Relaxed point defects in CaLaAlO4 (I4mm)

Each is one defect in a periodic cell, named by the atoms that it adds and removes. Nearby atoms may have rearranged, and its site needn't be the most stable one. Unless it was free, the lattice is the bulk crystal's, which may come from another functional.

La in place of one Ca atom (Al9Ca8La10O36, charge +1), loosely relaxed in r2SCAN:
63
Lattice="-5.5519 -5.5519 -6.1731 -5.5519 5.5519 -6.1731 5.5519 -5.5519 -6.1731" pbc="T T T"
O -7.41 -3.691 -14.712
O -3.689 -3.696 -14.709
O -1.821 -9.277 -12.621
O -5.552 -5.549 -12.627
O -1.84 -5.548 -12.633
O -9.277 -1.814 -12.621
O -5.55 -1.847 -12.632
O -1.821 -1.826 -12.622
Ca -3.701 -7.399 -12.337
Ca 0.003 -7.375 -12.337
Ca -3.701 -3.704 -12.339
Ca 0.003 -3.73 -12.339
Ca -3.726 -0.001 -12.341
Al -1.862 -9.24 -10.708
Al -5.55 -5.552 -10.746
Al -1.849 -5.552 -10.747
Al -9.238 -1.863 -10.712
Al -5.55 -1.851 -10.748
Al -1.861 -1.863 -10.708
O 0.002 -9.259 -10.582
O -1.846 -7.401 -10.613
O -3.699 -5.551 -10.602
O 0.003 -5.551 -10.604
O -5.55 -3.7 -10.601
O -1.845 -3.702 -10.614
O -7.399 -1.849 -10.61
O -3.7 -1.848 -10.61
O 0.003 -1.844 -10.581
O -9.257 0.001 -10.583
O -5.548 0.001 -10.601
O -1.845 0 -10.583
La -3.678 -7.418 -8.861
La -3.668 -3.688 -8.858
La 0.001 -7.388 -8.827
La -0.009 -3.719 -8.823
La -7.384 -0.002 -8.827
La -3.71 0.003 -8.821
La -0.006 0.005 -8.782
O -5.543 -5.55 -8.557
O -1.846 -5.559 -8.529
O 1.844 -5.55 -8.527
O -5.548 -1.855 -8.528
O -1.856 -1.856 -8.54
O 1.857 -1.86 -8.534
O -5.551 1.852 -8.528
O 0.005 -3.703 -6.46
O -3.704 -0.002 -6.461
O -3.729 -3.731 -6.448
Ca -1.815 -5.548 -6.168
Ca -1.847 -1.851 -6.17
Ca -1.849 1.847 -6.171
Al 0.001 -3.7 -4.576
Al -3.698 0.001 -4.578
Al -3.687 -3.687 -4.536
O -1.848 -3.703 -4.435
O 1.851 -3.704 -4.438
O 0.002 -1.85 -4.429
O -3.701 -1.848 -4.438
O -1.849 0.002 -4.43
O -3.702 1.851 -4.437
La -1.866 -1.857 -2.686
La -1.867 1.859 -2.683
La -0.008 0.002 -0.023

Al in place of one O atom (Al10Ca9La9O35, charge +1, atomic moments summing to 0.8 μB), loosely relaxed in r2SCAN:
63
Lattice="-5.5519 -5.5519 -6.1731 -5.5519 5.5519 -6.1731 5.5519 -5.5519 -6.1731" pbc="T T T"
La -5.55 -5.534 -15.198
O -3.58 -7.449 -14.788
O -3.675 -3.683 -14.755
O -1.785 -9.258 -12.614
O -1.8 -5.573 -12.607
O -9.227 -1.864 -12.636
O -5.55 -1.875 -12.614
O -1.875 -1.863 -12.637
Ca -3.323 -7.54 -12.39
Ca 0.001 -7.356 -12.318
Ca -3.659 -3.668 -12.33
Ca 0.003 -3.696 -12.332
Ca -7.372 -0.015 -12.344
Ca -3.73 -0.015 -12.345
Al -9.228 -1.852 -10.752
Al -1.872 -1.852 -10.754
Al -1.841 -9.254 -10.699
Al -1.836 -5.528 -10.698
Al -5.55 -1.83 -10.727
O 0.001 -9.248 -10.591
O -1.819 -7.389 -10.588
O -1.847 -3.692 -10.629
O -7.381 -1.837 -10.633
O -3.719 -1.836 -10.632
O 0.001 -1.827 -10.625
O -9.225 0.006 -10.625
O -5.55 0.024 -10.554
O -1.876 0.006 -10.625
O -3.709 -5.521 -10.509
O 0.001 -5.522 -10.545
O -5.55 -3.673 -10.472
Al -5.549 -5.456 -10.283
La -3.643 -7.427 -8.801
La -0.004 -7.373 -8.807
La 0.002 -3.663 -8.799
La -7.456 -3.638 -8.82
La -3.646 -3.636 -8.821
La -7.388 0.016 -8.838
La -3.711 0.013 -8.836
O -1.968 -1.899 -8.612
O -1.877 1.866 -8.578
O -5.55 2.007 -8.609
O -1.847 -5.539 -8.521
O 1.848 -5.543 -8.522
O -5.552 -1.795 -8.499
O 0.003 -3.884 -6.488
O -3.765 -3.707 -6.442
Al 0.001 -0.625 -6.388
O -3.75 -0.019 -6.432
Ca -5.547 -5.531 -6.186
Ca -2.23 -1.988 -6.215
Ca -1.891 1.882 -6.158
O 0.002 -1.684 -4.822
Al 0.001 -3.677 -4.65
Al -3.708 -3.702 -4.523
O -1.841 -3.643 -4.471
O 1.844 -3.644 -4.47
Al -3.712 0.023 -4.522
O -3.701 1.859 -4.455
O -3.732 -1.837 -4.414
O -1.839 0.029 -4.335
La -1.903 -1.876 -2.628
O 0.002 -0.108 -2.327

Al in place of one O atom (Al10Ca9La9O35, charge +3), loosely relaxed in r2SCAN:
63
Lattice="-5.5519 -5.5519 -6.1731 -5.5519 5.5519 -6.1731 5.5519 -5.5519 -6.1731" pbc="T T T"
O -3.757 -3.692 -14.698
O -1.847 -9.205 -12.674
O -1.847 -1.9 -12.676
O -1.818 -5.547 -12.628
O -9.242 -1.736 -12.601
O -5.558 -1.738 -12.598
Ca -3.65 -3.638 -12.328
Ca -7.427 -3.074 -12.347
Ca -7.383 -0.002 -12.311
Al -1.837 -9.256 -10.832
Al -1.833 -5.551 -10.756
Al -1.837 -1.848 -10.838
O -3.719 -5.551 -10.71
O 0.036 -5.551 -10.665
O -5.551 -3.703 -10.654
Al -9.281 -1.82 -10.654
Al -5.504 -1.825 -10.656
O -0.016 -9.242 -10.61
O -1.838 -7.41 -10.596
O -1.837 -3.692 -10.59
O -3.66 -1.855 -10.612
O -0.017 -1.862 -10.609
O -1.835 -0.001 -10.637
Al -5.502 -5.552 -10.459
O -7.392 -1.772 -10.514
O -9.282 -0.001 -10.529
O -5.496 -0.001 -10.523
La 0.004 -7.385 -8.855
La 0.013 -3.716 -8.852
La -3.676 -0.001 -8.897
La -0.023 0 -8.948
La -3.652 -7.422 -8.846
La -7.406 -3.654 -8.826
La -3.658 -3.68 -8.845
La -7.391 0.004 -8.783
O 1.924 -5.555 -8.636
O -1.854 -5.55 -8.573
O -5.488 -1.885 -8.543
O 1.799 -1.86 -8.521
O -5.483 1.886 -8.543
O -1.851 -1.841 -8.39
O -1.852 1.843 -8.403
O -3.69 -3.818 -6.427
O -0.006 -3.816 -6.424
O -3.466 0 -6.441
Al -1.684 -0.005 -6.386
Ca -5.475 -5.552 -6.208
Ca 1.807 -5.553 -6.207
Ca -1.876 -2.482 -6.169
Ca -5.542 -1.878 -6.17
Ca 1.902 -1.916 -6.153
Ca -5.541 1.875 -6.17
O -1.79 -0.002 -4.568
Al -3.728 -3.734 -4.477
Al 0.048 -3.729 -4.482
O -3.659 -1.876 -4.457
O 0.002 -1.85 -4.482
Al -3.691 0 -4.492
O -3.658 1.875 -4.457
O 1.891 -3.698 -4.44
O -1.84 -3.782 -4.34
La -1.854 -1.904 -2.652
O -0.009 -0.004 -2.427

Al in place of one O atom (Al10Ca9La9O35, charge +5), loosely relaxed in r2SCAN:
63
Lattice="-5.5519 -5.5519 -6.1731 -5.5519 5.5519 -6.1731 5.5519 -5.5519 -6.1731" pbc="T T T"
La -5.479 -5.551 -15.135
O -3.75 -3.72 -14.656
O -1.807 -9.166 -12.686
O -1.808 -1.937 -12.685
O -1.764 -5.551 -12.56
O -9.238 -1.788 -12.608
O -5.526 -1.757 -12.604
Ca -3.585 -7.484 -12.292
Ca -3.588 -3.62 -12.293
Ca -7.391 0 -12.32
Ca -7.337 -3.161 -12.161
Al -1.804 -9.266 -10.902
Al -1.805 -1.838 -10.901
O -3.738 -5.553 -10.767
Al -1.838 -5.552 -10.671
O -5.549 -3.704 -10.661
Al -9.271 -1.828 -10.702
Al -5.5 -1.831 -10.666
O -1.794 0 -10.652
O -3.624 -1.848 -10.587
O -9.302 -0.001 -10.591
O -5.515 -0.001 -10.608
O -0.011 -9.218 -10.544
O -1.84 -7.453 -10.471
Al -5.524 -5.553 -10.534
O 0.016 -5.552 -10.504
O -1.841 -3.651 -10.472
O -0.012 -1.884 -10.543
O -7.396 -1.742 -10.49
La -3.822 0.001 -9.03
La -3.689 -7.411 -8.82
La 0.051 -7.397 -8.825
La -3.69 -3.693 -8.825
La 0.047 -3.705 -8.831
La -7.395 -3.618 -8.809
La -7.413 -0.004 -8.765
O 2.036 -5.55 -8.694
O -1.935 -5.552 -8.568
O -5.485 -1.879 -8.598
O -5.487 1.878 -8.597
O 1.8 -1.834 -8.48
O -1.794 -1.369 -7.955
O -1.791 1.365 -7.956
Al -2.203 0 -6.897
O -3.902 -0.002 -6.48
O -3.689 -3.764 -6.437
O 0.027 -3.794 -6.431
Ca -5.456 -5.554 -6.23
Ca 1.803 -5.554 -6.24
Ca -5.516 -1.805 -6.194
Ca -5.515 1.806 -6.193
Ca -1.786 -2.396 -5.986
O -1.62 -0.002 -5.245
Al -3.718 -3.726 -4.529
Al 0.053 -3.725 -4.494
O 0.003 -1.85 -4.487
Al -3.727 0 -4.536
O 1.928 -3.703 -4.414
O -3.606 -1.847 -4.443
O -3.606 1.846 -4.442
O -1.843 -3.81 -4.316
La -1.846 -1.931 -2.63
O -0.085 -0.001 -2.503

Al in place of one O atom (Al10Ca9La9O35, charge -1), loosely relaxed in r2SCAN:
63
Lattice="-5.5519 -5.5519 -6.1731 -5.5519 5.5519 -6.1731 5.5519 -5.5519 -6.1731" pbc="T T T"
La -5.492 -5.553 -15.132
O -7.518 -3.493 -14.851
O -3.632 -7.444 -14.775
O -3.63 -3.663 -14.774
O -1.855 -5.554 -12.627
O -9.28 -1.803 -12.612
O -1.839 -1.828 -12.63
O -5.57 -1.745 -12.604
Ca -7.548 -3.365 -12.403
Ca -0.028 -7.382 -12.334
Ca -3.729 -3.679 -12.343
Ca -0.028 -3.724 -12.332
Ca -7.364 0 -12.308
Ca -3.691 -0.001 -12.312
Ca -0.01 -0.001 -12.345
Al -1.861 -9.224 -10.728
O -1.844 -7.373 -10.672
Al -1.839 -5.552 -10.749
O -1.844 -3.731 -10.675
Al -1.861 -1.881 -10.729
Al -9.253 -1.845 -10.694
Al -5.529 -1.828 -10.692
O -3.702 -1.84 -10.651
O 0.005 -9.217 -10.607
O 0.004 -1.888 -10.609
O -7.386 -1.828 -10.608
O -9.225 0 -10.623
O -1.823 0 -10.586
O -3.67 -5.552 -10.476
O 0.004 -5.552 -10.499
O -5.521 -3.684 -10.469
O -5.532 0 -10.513
Al -5.479 -5.552 -10.377
La -3.659 -7.432 -8.825
La -0.006 -7.407 -8.805
La -7.423 -3.667 -8.817
La -3.66 -3.672 -8.825
La -0.006 -3.697 -8.805
La -7.355 0 -8.805
O -1.964 -2.062 -8.678
La -3.582 -0.001 -8.72
O 1.985 -5.552 -8.574
O -1.829 -5.552 -8.471
O -5.557 -1.843 -8.5
O -5.556 1.84 -8.498
O 3.715 -3.722 -6.457
Al -0.64 0 -6.506
O -0.018 -3.807 -6.43
O -3.73 -3.748 -6.438
O -3.991 -0.003 -6.445
Ca -1.998 -2.185 -6.229
Ca 1.824 -1.875 -6.17
O -1.741 0.001 -4.714
Al -3.693 0 -4.621
Al -3.701 -3.708 -4.521
Al 0.023 -3.724 -4.521
O 1.849 -3.712 -4.479
O -3.667 -1.843 -4.457
O -3.668 1.842 -4.46
O -1.834 -3.724 -4.436
O 0.029 -1.867 -4.295
La -1.87 -1.886 -2.643
O -0.094 -0.001 -2.352

Al in place of one O atom (Al10Ca9La9O35, charge -3), loosely relaxed in r2SCAN:
63
Lattice="-5.5519 -5.5519 -6.1731 -5.5519 5.5519 -6.1731 5.5519 -5.5519 -6.1731" pbc="T T T"
O -3.775 -7.304 -14.714
O -3.773 -3.799 -14.713
O -1.754 -5.553 -12.655
O -5.558 -1.768 -12.661
O -2.076 -2.066 -12.588
Ca -3.728 -3.722 -12.33
Ca -0.018 -0.002 -11.959
O -3.655 -5.552 -10.776
Al -1.837 -5.552 -10.775
O -5.559 -3.658 -10.777
Al -1.894 -1.883 -10.754
Al -5.559 -1.84 -10.77
O -0.004 -9.225 -10.671
O -0.004 -1.88 -10.67
O -9.224 0 -10.697
O -1.895 0 -10.683
O -1.826 -7.39 -10.558
O -0.004 -5.551 -10.619
O -1.827 -3.714 -10.56
O -7.396 -1.827 -10.558
O -3.722 -1.828 -10.558
O -5.558 0 -10.635
La -3.635 -7.463 -8.788
La -0.007 -7.383 -8.841
La -0.006 -3.722 -8.841
La -3.637 -3.642 -8.79
La -7.392 0 -8.836
La -3.728 0 -8.836
La -0.001 0.001 -8.8
O -1.787 -1.757 -8.556
O -1.787 1.756 -8.554
O -1.773 -5.552 -8.536
O 1.764 -5.552 -8.54
O -5.559 -1.786 -8.536
O -5.558 1.785 -8.536
Al -5.55 -5.55 -8.234
O -0.003 -3.779 -6.487
O -3.786 0.001 -6.478
O -0.021 -0.002 -6.507
O -3.482 -3.467 -6.42
O 3.476 -3.482 -6.415
O -3.482 3.468 -6.42
Ca -1.878 -5.553 -6.215
Ca 1.864 -5.551 -6.211
Ca -5.558 -1.877 -6.222
Ca -1.834 -1.815 -6.161
Ca 1.821 -1.831 -6.157
Ca -1.836 1.813 -6.161
Ca -5.556 1.874 -6.221
Al -3.669 -3.668 -4.595
Al -0.007 -3.711 -4.595
Al 3.659 -3.669 -4.581
O -0.007 -1.894 -4.598
Al -3.723 0 -4.589
O -1.906 0 -4.575
Al -0.002 0.001 -4.581
Al -3.669 3.668 -4.593
O -1.844 -3.725 -4.386
O 1.831 -3.724 -4.385
O -3.737 -1.839 -4.381
O -3.736 1.839 -4.381
La -1.926 -1.91 -2.618
La -1.928 1.91 -2.616

Al in place of one O atom (Al10Ca9La9O35, charge +2, atomic moments summing to 0.4 μB), loosely relaxed in r2SCAN:
63
Lattice="-5.5519 -5.5519 -6.1731 -5.5519 5.5519 -6.1731 5.5519 -5.5519 -6.1731" pbc="T T T"
O -7.404 -3.452 -14.759
O -3.738 -3.719 -14.675
O -1.781 -5.483 -12.653
O -1.829 -1.839 -12.642
O -9.266 -1.735 -12.61
O -5.516 -1.707 -12.609
Ca -7.377 -3.022 -12.454
Ca -3.636 -3.643 -12.323
Ca -7.388 0.011 -12.301
Al -1.831 -9.231 -10.766
Al -1.831 -5.542 -10.794
Al -1.83 -1.849 -10.784
O -1.833 -7.373 -10.708
O -3.709 -5.546 -10.698
O -5.559 -3.707 -10.709
Al -9.273 -1.829 -10.669
Al -5.499 -1.83 -10.667
O -0.003 -9.25 -10.609
O 0.023 -5.544 -10.608
O -1.834 -3.697 -10.615
O -3.659 -1.855 -10.599
O -0.008 -1.858 -10.575
O -7.384 -1.781 -10.556
Al -5.514 -5.561 -10.536
O -9.276 -0.009 -10.525
O -5.49 -0.009 -10.497
O -1.833 0.001 -10.542
La -3.66 -7.386 -8.87
La 0.002 -7.382 -8.871
La -3.666 -0.001 -8.867
La -0.012 -0.005 -8.865
La -7.401 -3.669 -8.836
La -3.655 -3.696 -8.841
La -0.001 -3.704 -8.846
La -7.387 -0.019 -8.79
O 1.935 -5.533 -8.627
O -5.499 -1.921 -8.552
O -1.86 -5.555 -8.547
O 1.848 -1.893 -8.533
O -5.481 1.872 -8.533
O -1.859 -1.959 -8.431
O 3.714 -3.737 -6.478
O -3.679 -3.805 -6.415
O -0.002 -3.827 -6.411
O -3.62 -0.149 -6.396
Al -1.806 0.012 -6.392
Ca -5.509 -5.54 -6.186
Ca 1.838 -5.537 -6.193
Ca -1.831 -2.473 -6.164
Ca -5.51 -1.88 -6.17
Ca 1.879 -1.928 -6.156
Ca -5.532 1.872 -6.168
O -1.82 -0.029 -4.581
Al -3.726 -3.745 -4.467
Al 0.054 -3.741 -4.455
Al -3.709 -0.014 -4.465
O -3.659 1.862 -4.492
O 1.886 -3.701 -4.445
O -3.663 -1.893 -4.395
O -0.002 -1.872 -4.441
O -1.836 -3.786 -4.332
La -1.845 -1.888 -2.641
O -0.032 0.023 -2.459

Al in place of one O atom (Al10Ca9La9O35, charge +4, atomic moments summing to 0.3 μB), loosely relaxed in r2SCAN:
63
Lattice="-5.5519 -5.5519 -6.1731 -5.5519 5.5519 -6.1731 5.5519 -5.5519 -6.1731" pbc="T T T"
La -5.476 -5.552 -15.099
O -3.721 -3.699 -14.696
O -1.815 -9.15 -12.698
O -1.814 -1.954 -12.698
O -1.79 -5.552 -12.558
O -9.237 -1.772 -12.599
O -5.521 -1.76 -12.603
Ca -3.631 -7.422 -12.326
Ca -3.63 -3.683 -12.327
Ca -7.38 -0.001 -12.318
Ca -7.342 -3.148 -12.181
Al -1.816 -9.259 -10.914
Al -1.816 -1.844 -10.914
O -3.713 -5.551 -10.659
Al -1.828 -5.552 -10.666
O -5.557 -3.701 -10.662
Al -9.274 -1.825 -10.677
Al -5.493 -1.827 -10.661
O -1.82 0 -10.684
O -0.022 -9.23 -10.554
Al -5.533 -5.552 -10.597
O -3.628 -1.869 -10.591
O -0.022 -1.874 -10.553
O -9.285 -0.001 -10.577
O -5.5 0 -10.598
O -1.835 -7.448 -10.475
O 0.031 -5.551 -10.55
O -1.834 -3.656 -10.475
O -7.387 -1.741 -10.495
La -3.794 -0.001 -8.998
La -3.696 -7.392 -8.825
La 0.064 -7.384 -8.839
La -3.698 -3.711 -8.825
La 0.068 -3.718 -8.838
La -7.396 -3.642 -8.818
La -7.399 0.001 -8.767
O 2.016 -5.554 -8.672
O -5.489 -1.883 -8.589
O -5.487 1.881 -8.588
O -1.873 -5.551 -8.548
O 1.833 -1.853 -8.522
O -1.85 -1.39 -7.976
O -1.851 1.388 -7.976
Al -2.068 -0.002 -6.85
O -3.826 -0.002 -6.501
O -3.687 -3.781 -6.426
O 0.032 -3.792 -6.429
Ca -5.456 -5.553 -6.218
Ca 1.798 -5.553 -6.236
Ca -5.505 -1.814 -6.194
Ca -5.506 1.812 -6.194
Ca -1.791 -2.405 -6.008
O -1.767 0 -5.066
Al -3.691 0 -4.562
Al -3.722 -3.728 -4.504
Al 0.059 -3.725 -4.489
O -3.628 -1.862 -4.451
O -0.004 -1.852 -4.49
O -3.627 1.861 -4.452
O 1.923 -3.684 -4.417
O -1.835 -3.813 -4.322
La -1.841 -1.914 -2.646
O -0.1 -0.001 -2.504

Al in place of one O atom (Al10Ca9La9O35, charge -2, atomic moments summing to 0.5 μB), loosely relaxed in r2SCAN:
63
Lattice="-5.5519 -5.5519 -6.1731 -5.5519 5.5519 -6.1731 5.5519 -5.5519 -6.1731" pbc="T T T"
O -3.765 -7.32 -14.708
O -3.765 -3.783 -14.707
O -1.735 -5.553 -12.661
O -5.557 -1.777 -12.659
O -2.065 -2.053 -12.594
O -9.069 -2.001 -12.609
Ca -3.721 -3.707 -12.337
Ca -0.005 -0.002 -11.975
Al -5.529 -5.551 -10.798
O -3.654 -5.551 -10.803
Al -1.836 -5.552 -10.782
O -5.548 -3.664 -10.754
Al -9.227 -1.869 -10.77
Al -1.888 -1.879 -10.761
Al -5.556 -1.84 -10.769
O -0.005 -9.231 -10.665
O -0.005 -1.874 -10.665
O -9.231 0 -10.666
O -1.883 0 -10.682
O -1.826 -7.392 -10.566
O 0 -5.551 -10.614
O -1.827 -3.712 -10.566
O -7.396 -1.828 -10.565
O -3.717 -1.83 -10.555
O -5.553 0 -10.633
La -0.015 -7.386 -8.843
La -0.015 -3.717 -8.843
La -3.644 -3.632 -8.821
La -7.382 0.001 -8.835
La -3.721 -0.001 -8.831
La -0.01 0 -8.802
O -1.821 -5.553 -8.539
O 1.764 -5.552 -8.549
O -5.558 -1.788 -8.533
O -1.797 -1.771 -8.548
O -5.556 1.786 -8.533
O -1.798 1.77 -8.545
O -0.003 -3.772 -6.486
O -3.713 0.001 -6.452
O -0.061 -0.001 -6.504
O -3.52 -3.55 -6.436
O 3.487 -3.497 -6.422
Ca -1.849 -5.553 -6.201
Ca 1.858 -5.552 -6.21
Ca -5.556 -1.867 -6.211
Ca -1.851 -1.827 -6.156
Ca 1.828 -1.846 -6.164
Ca -1.852 1.826 -6.155
Ca -5.555 1.866 -6.21
Al -3.675 -3.682 -4.598
Al -0.004 -3.711 -4.594
Al 3.664 -3.673 -4.589
O 0.003 -1.887 -4.577
Al -3.709 0 -4.557
O -1.871 0 -4.458
O -1.845 -3.723 -4.394
O 1.836 -3.721 -4.382
O -3.728 -1.849 -4.403
O -3.728 1.849 -4.403
La -1.951 -1.947 -2.619
La 1.912 -1.923 -2.647
La -1.952 1.947 -2.619
Al -0.044 0 -2.09

Al in place of one Ca atom (Al10Ca8La9O36, charge +1), relaxed in r2SCAN:
63
Lattice="-5.5519 -5.5519 -6.1731 -5.5519 5.5519 -6.1731 5.5519 -5.5519 -6.1731" pbc="T T T"
Al -5.551 -5.551 -18.096
O -3.818 -3.819 -14.79
O -8.978 -2.124 -12.663
O -2.126 -2.124 -12.664
O -1.923 -5.551 -12.571
O -5.552 -1.922 -12.571
Ca 0 -7.346 -12.33
Ca 0 -3.757 -12.331
Ca -3.73 -3.729 -12.34
Ca -7.346 0.001 -12.33
Ca -3.758 0 -12.33
O 0 -9.374 -10.982
O 0 -1.729 -10.984
O -9.373 0 -10.982
O -1.73 0 -10.983
Al -1.886 -1.886 -10.84
Al -1.856 -5.551 -10.672
Al -5.552 -1.856 -10.67
O 0 -5.551 -10.598
O -5.552 0.001 -10.598
O -1.82 -7.405 -10.509
O -3.74 -5.551 -10.465
O -5.551 -3.741 -10.465
O -1.82 -3.698 -10.509
O -7.405 -1.821 -10.508
O -3.698 -1.82 -10.507
La 0.001 -7.414 -8.8
La 0 -3.69 -8.799
La -7.411 -0.001 -8.797
La -3.691 0.002 -8.798
La 0 0 -8.837
La -7.423 -3.679 -8.738
La -3.678 -3.681 -8.738
O -1.733 -1.732 -8.617
O 1.733 -1.733 -8.615
O -1.733 1.733 -8.616
O -1.806 -5.553 -8.486
O 1.806 -5.552 -8.486
O -5.551 -1.809 -8.487
O -5.553 1.807 -8.487
O -5.551 -5.551 -7.55
O -3.427 -3.426 -6.49
O 3.428 -3.427 -6.49
O 0 0 -6.453
O 0 -3.627 -6.398
O -3.628 0.001 -6.398
Ca -1.822 -1.822 -6.167
Ca 1.822 -1.823 -6.167
Ca -1.822 1.821 -6.167
Al -3.665 -3.665 -4.667
Al 3.665 -3.665 -4.668
Al 0 0 -4.658
Al -3.665 3.665 -4.668
Al 0 -3.695 -4.498
Al -3.695 0 -4.499
O -1.853 -3.73 -4.334
O 1.853 -3.73 -4.335
O -3.731 -1.853 -4.336
O 0 -1.81 -4.293
O -1.811 0.001 -4.291
O -3.731 1.854 -4.336
La -1.871 -1.87 -2.565
La 1.87 -1.871 -2.565
